Relaxed structures from a DFT study of interstitial Co at the Frank partial of interstitial type in Si (Fd-3m)

They can include metastable forms and reference structures, such as a clean host or a free molecule. Learned potentials proposed many of the starting structures, and made any amorphous part.

The defect in the dipole's cell (CoSi624, charge +1, net moment 2 μB), relaxed in r2SCAN:
625
Lattice="20.0514 -20.3168 -0.0005 20.2121 20.3168 -0.0013 0 0 15.3992" pbc="T T T"
Si 25.359 -12.391 0.02
Si 18.649 -9.756 0.018
Si 14.115 -9.165 0.002
Si 20.898 -9.008 0.039
Si 14.132 -6.772 0.042
Si 25.557 6.786 0.041
Si 18.795 9.021 0.038
Si 25.574 9.179 0.001
Si 21.043 9.771 0.017
Si 14.334 12.402 0.02
Si 25.372 -10.047 0.058
Si 27.656 -9.518 0.102
Si 27.652 -7.135 0.118
Si 20.92 -6.657 0.079
Si 29.916 -6.555 0.13
Si 23.199 -5.97 0.099
Si 16.367 -5.898 0.067
Si 23.24 -3.594 0.139
Si 16.379 -3.518 0.117
Si 11.797 -2.811 0.119
Si 18.657 -2.738 0.128
Si 21.031 2.75 0.127
Si 27.89 2.821 0.12
Si 23.309 3.531 0.116
Si 16.449 3.606 0.139
Si 23.323 5.911 0.066
Si 16.492 5.982 0.099
Si 9.776 6.563 0.132
Si 18.771 6.67 0.078
Si 12.039 7.145 0.119
Si 12.036 9.528 0.102
Si 14.319 10.058 0.058
Si 29.933 -4.158 0.174
Si 25.527 -2.886 0.166
Si 18.706 -0.366 0.191
Si 20.981 0.378 0.191
Si 14.163 2.896 0.167
Si 9.758 4.166 0.177
Si 25.514 -0.464 0.277
Si 14.173 0.475 0.279
Si 11.913 -0.294 0.425
Si 27.773 0.304 0.422
Si 8.302 -1.339 1.472
Si 31.388 1.349 1.475
Si 6.014 -1.137 1.597
Si 33.673 1.144 1.591
Si 19.75 -19.148 1.75
Si 35.846 -1.946 1.737
Si 33.735 -1.118 1.653
Si 5.956 1.125 1.655
Si 3.846 1.956 1.738
Si 37.815 1.979 1.731
Si 22.09 18.348 1.731
Si 19.942 19.157 1.749
Si 17.569 -15.998 1.835
Si 6.385 -4.769 1.84
Si 8.502 -3.636 1.839
Si 31.17 3.648 1.835
Si 33.343 4.759 1.796
Si 22.13 16.007 1.834
Si 24.12 -16.061 1.869
Si 19.763 -15.202 1.855
Si 26.443 -13.25 1.944
Si 13.092 -13.204 1.867
Si 19.759 -12.871 1.896
Si 15.277 -12.229 1.895
Si 21.993 -12.142 1.919
Si 15.272 -9.871 1.924
Si 10.794 -9.566 1.876
Si 17.502 -9.017 1.947
Si 10.852 -7.187 1.885
Si 33.329 -4.73 1.895
Si 35.624 -4.246 1.868
Si 6.364 4.74 1.898
Si 28.836 7.211 1.873
Si 22.19 9.031 1.945
Si 28.878 9.59 1.889
Si 24.418 9.888 1.923
Si 17.703 12.155 1.918
Si 24.428 12.245 1.886
Si 19.937 12.884 1.896
Si 26.611 13.222 1.865
Si 13.249 13.261 1.944
Si 19.935 15.215 1.853
Si 28.739 -10.437 2.031
Si 22.01 -9.807 1.961
Si 24.286 -9.181 1.985
Si 30.998 -7.49 2.04
Si 24.305 -6.818 2.021
Si 17.516 -6.655 1.988
Si 26.585 -6.201 2.046
Si 12.975 -6.028 1.968
Si 19.779 -5.881 2.007
Si 12.965 -3.591 2.034
Si 19.809 -3.518 2.049
Si 15.226 -2.735 2.049
Si 24.461 2.747 2.049
Si 19.879 3.53 2.048
Si 26.722 3.606 2.033
Si 19.912 5.894 2.007
Si 26.714 6.045 1.97
Si 13.106 6.21 2.047
Si 22.174 6.669 1.987
Si 15.385 6.829 2.021
Si 8.694 7.499 2.041
Si 15.407 9.192 1.985
Si 17.682 9.82 1.96
Si 10.953 10.447 2.031
Si 26.619 -3.793 2.081
Si 28.899 -3.153 2.134
Si 22.097 -2.788 2.067
Si 22.119 -0.411 2.123
Si 17.568 0.423 2.124
Si 17.592 2.799 2.067
Si 10.791 3.158 2.136
Si 13.069 3.802 2.083
Si 15.302 -0.339 2.176
Si 24.385 0.351 2.174
Si 28.807 -0.716 2.42
Si 10.877 0.72 2.424
Si 8.827 -0.069 3.334
Si 30.857 0.072 3.331
Si 5.038 -1.928 3.544
Si 34.642 1.93 3.54
Si 32.535 -1.587 3.574
Si 2.883 -1.159 3.646
Si 36.806 1.176 3.645
Si 7.155 1.596 3.575
Si 20.763 -18.343 3.679
Si 36.841 -1.14 3.661
Si 2.849 1.153 3.663
Si 18.928 18.357 3.678
Si 20.837 -16.002 3.775
Si 23.052 -15.262 3.797
Si 16.486 -15.214 3.765
Si 16.448 -12.898 3.809
Si 23.08 -12.948 3.841
Si 18.658 -12.093 3.827
Si 11.942 -10.167 3.816
Si 9.703 -6.54 3.802
Si 5.181 -4.217 3.755
Si 9.726 -4.15 3.787
Si 32.245 -3.874 3.818
Si 7.446 3.881 3.819
Si 29.926 4.151 3.781
Si 34.541 4.219 3.762
Co 32.234 5.452 3.787
Si 29.959 6.54 3.799
Si 32.13 7.798 3.799
Si 27.733 10.248 3.815
Si 21.048 12.111 3.825
Si 27.782 12.613 3.794
Si 23.261 12.919 3.807
Si 16.613 12.959 3.84
Si 23.225 15.241 3.765
Si 16.643 15.273 3.796
Si 18.858 16.013 3.773
Si 25.359 -12.391 3.87
Si 25.372 -10.047 3.908
Si 18.651 -9.754 3.868
Si 14.126 -9.151 3.854
Si 20.9 -9.007 3.889
Si 14.133 -6.76 3.892
Si 20.92 -6.657 3.929
Si 23.199 -5.971 3.949
Si 16.369 -5.895 3.917
Si 23.324 5.911 3.916
Si 16.491 5.981 3.949
Si 18.77 6.67 3.928
Si 25.558 6.788 3.891
Si 18.794 9.021 3.888
Si 25.574 9.179 3.851
Si 21.042 9.771 3.867
Si 14.319 10.059 3.908
Si 14.334 12.402 3.87
Si 27.657 -9.518 3.952
Si 27.652 -7.135 3.968
Si 29.916 -6.555 3.98
Si 29.934 -4.158 4.025
Si 23.238 -3.596 3.989
Si 16.38 -3.515 3.967
Si 25.524 -2.891 4.016
Si 11.797 -2.811 3.97
Si 18.658 -2.737 3.978
Si 18.707 -0.365 4.041
Si 20.982 0.378 4.041
Si 21.031 2.75 3.977
Si 27.861 2.788 3.973
Si 14.163 2.896 4.017
Si 23.309 3.531 3.967
Si 16.449 3.605 3.989
Si 9.758 4.166 4.026
Si 9.776 6.564 3.982
Si 12.039 7.145 3.969
Si 12.036 9.528 3.952
Si 25.506 -0.471 4.126
Si 14.173 0.474 4.129
Si 11.913 -0.294 4.275
Si 27.767 0.284 4.275
Si 8.302 -1.339 5.322
Si 31.388 1.354 5.304
Si 6.014 -1.137 5.447
Si 33.673 1.144 5.446
Si 33.735 -1.118 5.505
Si 5.956 1.125 5.505
Si 19.75 -19.148 5.598
Si 35.846 -1.946 5.587
Si 3.846 1.956 5.588
Si 37.815 1.979 5.581
Si 22.09 18.348 5.58
Si 19.942 19.158 5.598
Si 24.121 -16.061 5.719
Si 17.568 -15.997 5.686
Si 19.762 -15.202 5.704
Si 13.091 -13.202 5.72
Si 19.759 -12.871 5.75
Si 15.277 -12.23 5.732
Si 10.852 -7.188 5.739
Si 6.385 -4.769 5.689
Si 33.328 -4.729 5.747
Si 35.624 -4.246 5.717
Si 8.502 -3.635 5.689
Si 31.192 3.649 5.685
Si 6.364 4.74 5.748
Si 33.356 4.754 5.747
Si 28.837 7.21 5.747
Si 28.878 9.59 5.738
Si 24.428 12.245 5.735
Si 19.937 12.884 5.746
Si 26.611 13.222 5.715
Si 19.935 15.215 5.702
Si 22.13 16.007 5.684
Si 26.443 -13.25 5.795
Si 21.993 -12.142 5.77
Si 15.272 -9.872 5.777
Si 22.011 -9.807 5.811
Si 10.794 -9.568 5.755
Si 24.286 -9.181 5.835
Si 17.502 -9.017 5.796
Si 17.516 -6.655 5.838
Si 12.975 -6.028 5.822
Si 26.714 6.044 5.817
Si 22.174 6.669 5.837
Si 22.19 9.031 5.795
Si 15.407 9.192 5.835
Si 17.682 9.82 5.81
Si 24.418 9.888 5.774
Si 17.703 12.155 5.768
Si 13.249 13.261 5.794
Si 28.739 -10.437 5.881
Si 30.998 -7.49 5.89
Si 24.305 -6.817 5.871
Si 26.586 -6.2 5.896
Si 19.779 -5.881 5.857
Si 26.62 -3.793 5.932
Si 12.965 -3.591 5.885
Si 19.809 -3.518 5.899
Si 22.097 -2.788 5.917
Si 15.226 -2.735 5.9
Si 24.459 2.746 5.899
Si 17.592 2.799 5.917
Si 19.879 3.53 5.898
Si 26.718 3.605 5.887
Si 13.069 3.802 5.933
Si 19.912 5.894 5.856
Si 13.105 6.21 5.897
Si 15.385 6.829 5.871
Si 8.694 7.499 5.891
Si 10.953 10.447 5.881
Si 28.899 -3.152 5.985
Si 22.12 -0.411 5.974
Si 15.302 -0.339 6.027
Si 17.568 0.423 5.974
Si 24.386 0.35 6.026
Si 10.791 3.158 5.986
Si 28.811 -0.714 6.274
Si 10.877 0.72 6.274
Si 8.827 -0.07 7.185
Si 30.859 0.092 7.177
Si 5.037 -1.928 7.394
Si 32.53 -1.58 7.423
Si 7.155 1.596 7.425
Si 34.656 1.924 7.394
Si 20.761 -18.343 7.528
Si 2.882 -1.16 7.496
Si 36.846 -1.146 7.511
Si 2.847 1.153 7.512
Si 36.815 1.167 7.496
Si 18.932 18.353 7.528
Si 20.835 -16.002 7.625
Si 23.051 -15.262 7.646
Si 16.487 -15.223 7.621
Si 5.181 -4.217 7.605
Si 9.726 -4.149 7.638
Si 29.961 4.176 7.635
Si 32.113 7.711 7.647
Si 27.782 12.612 7.644
Si 23.225 15.241 7.614
Si 16.643 15.273 7.645
Si 18.86 16.011 7.623
Si 16.432 -12.903 7.662
Si 23.08 -12.948 7.692
Si 25.359 -12.391 7.72
Si 18.646 -12.096 7.676
Si 11.958 -10.238 7.666
Si 18.649 -9.756 7.719
Si 14.115 -9.165 7.705
Si 20.898 -9.008 7.739
Si 14.132 -6.772 7.742
Si 9.703 -6.54 7.655
Si 32.243 -3.868 7.667
Si 7.446 3.881 7.669
Si 34.544 4.209 7.66
Si 29.983 6.559 7.658
Si 25.558 6.786 7.74
Si 18.795 9.021 7.738
Si 25.574 9.178 7.701
Si 21.043 9.771 7.717
Si 27.734 10.247 7.666
Si 21.048 12.111 7.674
Si 14.334 12.402 7.719
Si 23.261 12.919 7.657
Si 16.613 12.959 7.69
Si 25.372 -10.047 7.758
Si 27.656 -9.518 7.802
Si 27.652 -7.135 7.818
Si 20.92 -6.657 7.779
Si 29.916 -6.555 7.83
Si 23.2 -5.97 7.799
Si 16.367 -5.898 7.767
Si 23.241 -3.594 7.839
Si 16.379 -3.518 7.817
Si 11.797 -2.811 7.82
Si 18.657 -2.738 7.828
Si 21.03 2.75 7.828
Si 27.893 2.822 7.815
Si 23.308 3.531 7.817
Si 16.449 3.605 7.839
Si 23.323 5.911 7.765
Si 16.492 5.982 7.799
Si 9.776 6.563 7.831
Si 18.77 6.67 7.778
Si 12.039 7.145 7.819
Si 12.036 9.528 7.802
Si 14.319 10.058 7.758
Si 29.933 -4.158 7.876
Si 25.527 -2.886 7.866
Si 18.706 -0.366 7.891
Si 20.982 0.378 7.891
Si 14.163 2.896 7.867
Si 9.758 4.166 7.876
Si 25.515 -0.464 7.978
Si 14.173 0.474 7.979
Si 11.913 -0.294 8.125
Si 27.776 0.303 8.123
Si 8.302 -1.34 9.172
Si 31.387 1.352 9.169
Si 6.014 -1.137 9.297
Si 33.673 1.144 9.299
Si 19.751 -19.149 9.449
Si 35.845 -1.946 9.436
Si 33.734 -1.117 9.353
Si 5.955 1.125 9.355
Si 3.845 1.956 9.438
Si 37.817 1.978 9.432
Si 22.09 18.348 9.431
Si 19.943 19.157 9.449
Si 17.571 -15.998 9.542
Si 6.385 -4.769 9.539
Si 8.503 -3.636 9.54
Si 31.184 3.646 9.536
Si 22.13 16.006 9.534
Si 24.12 -16.062 9.569
Si 19.763 -15.202 9.556
Si 26.442 -13.251 9.645
Si 13.082 -13.208 9.568
Si 19.755 -12.871 9.598
Si 15.263 -12.229 9.589
Si 21.99 -12.142 9.619
Si 15.273 -9.872 9.626
Si 10.806 -9.58 9.59
Si 17.501 -9.016 9.647
Si 10.855 -7.198 9.585
Si 33.328 -4.729 9.594
Si 35.624 -4.246 9.567
Si 6.363 4.74 9.597
Si 33.298 4.784 9.557
Si 28.831 7.213 9.59
Si 22.19 9.031 9.645
Si 28.883 9.591 9.589
Si 24.418 9.888 9.623
Si 17.703 12.155 9.618
Si 24.428 12.245 9.585
Si 19.937 12.883 9.596
Si 26.611 13.222 9.564
Si 13.249 13.262 9.643
Si 19.936 15.214 9.552
Si 28.739 -10.438 9.73
Si 22.01 -9.807 9.661
Si 24.285 -9.181 9.685
Si 30.998 -7.49 9.74
Si 24.305 -6.817 9.721
Si 17.517 -6.655 9.688
Si 26.585 -6.2 9.746
Si 12.975 -6.032 9.67
Si 19.779 -5.881 9.707
Si 12.965 -3.595 9.734
Si 19.81 -3.517 9.749
Si 15.225 -2.736 9.749
Si 24.465 2.748 9.747
Si 19.879 3.53 9.749
Si 26.726 3.608 9.732
Si 19.912 5.893 9.706
Si 26.713 6.045 9.668
Si 13.106 6.21 9.747
Si 22.174 6.669 9.686
Si 15.385 6.829 9.721
Si 8.694 7.499 9.741
Si 15.407 9.192 9.685
Si 17.682 9.82 9.66
Si 10.953 10.447 9.731
Si 26.62 -3.792 9.782
Si 28.898 -3.15 9.834
Si 22.098 -2.787 9.767
Si 22.121 -0.411 9.823
Si 17.567 0.423 9.824
Si 17.592 2.799 9.767
Si 10.791 3.158 9.836
Si 13.069 3.802 9.782
Si 15.302 -0.34 9.876
Si 24.388 0.352 9.875
Si 28.811 -0.711 10.123
Si 10.877 0.72 10.124
Si 8.827 -0.069 11.034
Si 30.861 0.077 11.03
Si 5.038 -1.928 11.244
Si 34.657 1.937 11.241
Si 32.533 -1.588 11.272
Si 2.883 -1.16 11.346
Si 36.811 1.167 11.345
Si 7.154 1.596 11.274
Si 20.762 -18.344 11.378
Si 36.844 -1.146 11.361
Si 2.848 1.153 11.363
Si 18.93 18.353 11.377
Si 20.837 -16.002 11.475
Si 23.052 -15.262 11.497
Si 16.47 -15.226 11.467
Si 16.432 -12.905 11.509
Si 23.079 -12.948 11.541
Si 18.644 -12.097 11.526
Si 11.954 -10.234 11.516
Si 9.706 -6.546 11.502
Si 5.181 -4.218 11.455
Si 9.728 -4.154 11.487
Si 32.244 -3.874 11.517
Si 7.446 3.881 11.519
Si 29.958 4.166 11.484
Si 34.517 4.225 11.459
Si 29.985 6.555 11.5
Si 32.117 7.72 11.496
Si 27.735 10.249 11.514
Si 21.048 12.111 11.524
Si 27.782 12.612 11.494
Si 23.261 12.919 11.506
Si 16.613 12.959 11.54
Si 23.226 15.24 11.464
Si 16.643 15.273 11.495
Si 18.859 16.011 11.473
Si 25.358 -12.391 11.57
Si 25.372 -10.047 11.608
Si 18.649 -9.757 11.568
Si 14.114 -9.164 11.553
Si 20.897 -9.008 11.589
Si 14.132 -6.772 11.592
Si 20.92 -6.657 11.628
Si 23.199 -5.97 11.649
Si 16.366 -5.898 11.616
Si 23.323 5.911 11.615
Si 16.492 5.981 11.649
Si 18.771 6.67 11.628
Si 25.557 6.787 11.59
Si 18.795 9.021 11.588
Si 25.576 9.179 11.551
Si 21.043 9.77 11.566
Si 14.319 10.059 11.607
Si 14.334 12.403 11.569
Si 27.656 -9.518 11.652
Si 27.651 -7.135 11.668
Si 29.915 -6.555 11.68
Si 29.933 -4.157 11.724
Si 23.241 -3.594 11.689
Si 16.38 -3.518 11.667
Si 25.527 -2.885 11.716
Si 11.797 -2.813 11.669
Si 18.658 -2.738 11.677
Si 18.707 -0.365 11.741
Si 20.982 0.378 11.74
Si 21.033 2.75 11.677
Si 27.89 2.823 11.667
Si 14.163 2.896 11.717
Si 23.312 3.531 11.666
Si 16.448 3.605 11.689
Si 9.757 4.166 11.726
Si 9.776 6.563 11.681
Si 12.04 7.145 11.668
Si 12.036 9.527 11.652
Si 25.515 -0.463 11.827
Si 14.173 0.474 11.828
Si 11.913 -0.295 11.974
Si 27.774 0.305 11.972
Si 8.302 -1.34 13.02
Si 31.386 1.35 13.016
Si 6.014 -1.137 13.147
Si 33.672 1.143 13.138
Si 33.733 -1.118 13.202
Si 5.955 1.125 13.205
Si 19.751 -19.149 13.299
Si 35.844 -1.947 13.286
Si 3.846 1.956 13.288
Si 37.816 1.978 13.279
Si 22.09 18.348 13.28
Si 19.943 19.157 13.297
Si 24.121 -16.062 13.419
Si 17.567 -15.998 13.382
Si 19.761 -15.202 13.404
Si 13.081 -13.208 13.418
Si 19.755 -12.871 13.447
Si 15.263 -12.229 13.437
Si 10.806 -9.58 13.441
Si 10.855 -7.199 13.438
Si 6.385 -4.769 13.389
Si 33.328 -4.729 13.446
Si 35.624 -4.247 13.417
Si 8.503 -3.636 13.387
Si 31.185 3.644 13.384
Si 6.364 4.74 13.447
Si 33.297 4.784 13.379
Si 28.831 7.214 13.429
Si 28.882 9.591 13.438
Si 24.428 12.245 13.435
Si 19.937 12.883 13.445
Si 26.611 13.222 13.414
Si 19.936 15.214 13.402
Si 22.13 16.006 13.383
Si 26.442 -13.251 13.494
Si 21.99 -12.143 13.469
Si 15.272 -9.873 13.474
Si 22.01 -9.807 13.51
Si 24.285 -9.181 13.535
Si 17.501 -9.017 13.496
Si 17.517 -6.655 13.537
Si 12.975 -6.032 13.52
Si 26.713 6.045 13.518
Si 22.174 6.669 13.536
Si 22.19 9.031 13.495
Si 15.407 9.192 13.534
Si 17.682 9.82 13.51
Si 24.418 9.888 13.472
Si 17.703 12.155 13.468
Si 13.249 13.261 13.494
Si 28.739 -10.438 13.58
Si 30.998 -7.49 13.589
Si 24.305 -6.817 13.57
Si 26.586 -6.2 13.596
Si 19.779 -5.881 13.556
Si 26.62 -3.792 13.631
Si 12.965 -3.595 13.584
Si 19.81 -3.517 13.598
Si 22.098 -2.787 13.616
Si 15.225 -2.736 13.599
Si 24.464 2.748 13.599
Si 17.592 2.799 13.616
Si 19.88 3.53 13.597
Si 26.725 3.608 13.582
Si 13.069 3.802 13.632
Si 19.912 5.893 13.556
Si 13.106 6.21 13.597
Si 15.385 6.829 13.57
Si 8.694 7.499 13.591
Si 10.953 10.447 13.58
Si 28.899 -3.149 13.684
Si 22.121 -0.411 13.673
Si 15.302 -0.34 13.726
Si 17.567 0.423 13.673
Si 24.387 0.352 13.724
Si 10.791 3.158 13.685
Si 28.81 -0.71 13.971
Si 10.877 0.719 13.974
Si 8.827 -0.07 14.883
Si 30.859 0.083 14.879
Si 5.037 -1.928 15.094
Si 32.532 -1.584 15.123
Si 7.155 1.596 15.124
Si 34.656 1.919 15.085
Si 20.761 -18.343 15.228
Si 2.882 -1.16 15.196
Si 36.846 -1.147 15.21
Si 2.847 1.153 15.213
Si 36.815 1.165 15.194
Si 18.933 18.352 15.227
Si 20.836 -16.002 15.324
Si 23.051 -15.262 15.346
Si 16.482 -15.223 15.316
Si 9.702 -6.539 15.349
Si 5.181 -4.217 15.304
Si 9.726 -4.148 15.335
Si 29.956 4.173 15.328
Si 34.538 4.209 15.262
Si 29.981 6.557 15.341
Si 32.111 7.71 15.346
Si 27.781 12.613 15.344
Si 23.225 15.241 15.314
Si 16.643 15.273 15.345
Si 18.86 16.01 15.322
Si 16.431 -12.903 15.356
Si 23.081 -12.948 15.39
Si 18.646 -12.097 15.376
Si 11.957 -10.238 15.367
Si 32.244 -3.871 15.368
Si 7.446 3.881 15.369
Si 27.733 10.248 15.363
Si 21.048 12.111 15.374
Si 23.261 12.919 15.356
Si 16.613 12.959 15.39
